Relaxed point defects in Hg4BeSe5 (I-4)

Each is one defect in a periodic cell, named by the atoms that it adds and removes. Nearby atoms may have rearranged, and its site needn't be the most stable one. Unless it was free, the lattice is the bulk crystal's, which may come from another functional.

One interstitial K atom (Be5Hg20KSe25, charge +1), loosely relaxed in r2SCAN+rVV10:
51
Lattice="0 9.3359 -5.9569 9.3359 0 -5.9569 -4.6679 -4.6679 -8.9354" pbc="T T T"
Hg 3.715 2.003 -17.849
Se -0.072 4.644 -16.403
Se 5.462 2.982 -16.14
Hg 0.967 2.695 -14.979
Hg 2.619 -0.934 -14.886
Be 4.676 4.673 -14.9
Se 2.958 3.933 -13.672
Se -2.976 5.473 -13.654
Se 4.713 0.01 -13.556
Se 6.331 5.321 -13.568
Se 0.754 -1.731 -13.214
Se -0.61 1.776 -13.033
Hg 3.795 1.996 -12.129
Hg 5.431 -1.983 -12.023
Hg 1.902 -3.775 -11.922
Be 0.008 -0.07 -11.942
Hg 2.001 5.676 -11.922
Hg 5.728 7.261 -11.879
Hg -2.011 3.868 -11.818
Hg 7.312 3.085 -11.562
Se 1.823 0.588 -10.786
Se -1.639 -0.804 -10.661
Se 7.688 8.556 -10.645
Se 0.046 4.703 -10.451
Se 3.848 -3.035 -10.23
Se 3.897 6.337 -10.204
Se 5.28 2.864 -10.068
Hg 1.597 2.65 -9.327
Hg -1.531 6.734 -9.28
Be -4.659 -4.641 -8.953
Hg -2.561 0.985 -8.97
Hg -0.904 -2.694 -8.946
Hg 2.75 -1.032 -8.864
Be 4.643 4.687 -8.92
Hg 2.622 8.302 -8.932
Hg 6.653 0.845 -8.724
Se 6.344 5.454 -7.7
Se 3.004 4.02 -7.587
K 0.015 4.677 -7.42
Se 4.651 -0.072 -7.335
Se -0.625 1.676 -7.319
Se 0.645 7.687 -7.282
Se 0.783 -1.664 -7.222
Se 8.577 1.723 -7.195
Be 0.014 0.027 -5.991
Hg 3.623 1.999 -6.008
Hg 1.95 6.257 -5.488
Se -1.821 -0.604 -4.848
Se 1.664 0.761 -4.683
Se -0.022 4.651 -4.381
Hg 1.01 2.67 -2.966

One interstitial K atom (Be5Hg20KSe25, charge -1), relaxed in r2SCAN+rVV10:
51
Lattice="0 9.3359 -5.9569 9.3359 0 -5.9569 -4.6679 -4.6679 -8.9354" pbc="T T T"
Hg 3.433 2.104 -17.933
Se -0.178 4.536 -16.373
Se 5.355 3.009 -16.227
Hg 2.582 -0.73 -14.914
Be 4.756 4.676 -14.88
Hg 1.088 2.925 -14.554
Se 6.512 5.37 -13.72
Se -3.093 5.473 -13.675
Se 4.697 0.005 -13.518
Se 3.179 3.942 -13.481
Se 0.921 -1.737 -13.097
Se -0.741 1.711 -13.105
Hg 5.402 -2.029 -11.97
Hg -2.075 3.678 -11.995
Be 0.025 -0.003 -11.91
Hg 5.801 7.036 -11.868
Hg 3.866 1.853 -11.833
Hg 2.022 5.676 -11.776
Hg 1.926 -3.71 -11.595
Se -1.706 -0.847 -10.719
Se 1.679 0.848 -10.702
Se 7.455 8.777 -10.643
Se 5.79 3.094 -10.518
Se -0.113 4.804 -10.489
Se 3.899 6.476 -10.161
Se 3.876 -2.942 -10.048
Be 4.744 4.599 -9.252
Hg -2.691 0.993 -9.123
Hg -1.08 6.921 -9.132
Hg -0.998 -2.717 -8.984
Hg 6.564 1.079 -9.001
Hg 0.998 2.966 -9.013
Hg 2.575 -0.733 -8.891
Se 3.413 3.257 -8.183
Se 6.178 5.585 -7.661
Se 4.811 -0.305 -7.551
Se -0.692 1.606 -7.46
Se 0.76 -1.756 -7.263
Se 8.428 1.82 -7.258
K 3.038 6.181 -7.118
Se 0.437 7.675 -7.104
Be -0.037 -0.045 -6.073
Hg -1.458 3.687 -6.098
Be 9.159 0.114 -5.985
Hg 4.174 1.532 -5.926
Hg 2.573 3.789 -5.248
Se -1.845 -0.651 -4.904
Se 1.559 0.865 -4.831
Se 0.126 5.14 -4.584
Hg 0.54 3.05 -3.072
Hg 2.088 -0.498 -2.786

One interstitial K atom (Be5Hg20KSe25, atomic moments summing to 0.7 μB), loosely relaxed in r2SCAN+rVV10:
51
Lattice="0 9.3359 -5.9569 9.3359 0 -5.9569 -4.6679 -4.6679 -8.9354" pbc="T T T"
Hg 3.661 2.097 -17.936
Se -0.149 4.603 -16.388
Se 5.432 3.004 -16.201
Hg 2.566 -0.743 -14.903
Be 4.714 4.678 -14.921
Hg 1.134 2.822 -14.715
Se 6.446 5.38 -13.727
Se -3.081 5.464 -13.688
Se 4.656 -0.002 -13.479
Se 3.117 3.962 -13.545
Se 0.845 -1.715 -13.127
Se -0.715 1.677 -13.129
Hg 5.486 -2.02 -11.966
Hg -2.026 3.711 -11.994
Hg 7.587 3.666 -12.006
Be 0.024 0.007 -11.881
Hg 3.798 1.926 -11.916
Hg 5.731 7.076 -11.875
Hg 1.928 -3.762 -11.751
Hg 2.021 5.673 -11.795
Se -1.686 -0.84 -10.687
Se 1.705 0.801 -10.688
Se 7.526 8.666 -10.669
Se -0.057 4.729 -10.483
Se 5.618 3.028 -10.372
Se 3.89 6.436 -10.154
Se 3.858 -2.98 -10.148
Be 4.734 4.629 -9.139
Hg -1.059 6.803 -9.112
Hg -2.718 0.942 -9.036
Hg 6.621 0.996 -8.991
Hg 0.984 2.822 -9.019
Hg -0.969 -2.706 -8.916
Hg 2.614 -0.863 -8.929
Se 3.297 3.397 -7.931
Se 6.282 5.576 -7.738
Se 4.8 -0.296 -7.553
Se -0.753 1.638 -7.404
Se 0.783 -1.713 -7.23
Se 8.41 1.833 -7.223
K 3.058 6.396 -7.17
Se 0.456 7.772 -7.193
Be -0.042 -0.003 -6.085
Be 9.168 0.132 -6
Hg 4.097 1.5 -5.905
Hg 2.611 4.047 -5.266
Se -1.779 -0.692 -4.871
Se 1.562 0.998 -4.878
Se 0.079 4.945 -4.646
Hg 0.653 2.986 -2.975
Hg 2.139 -0.328 -2.807
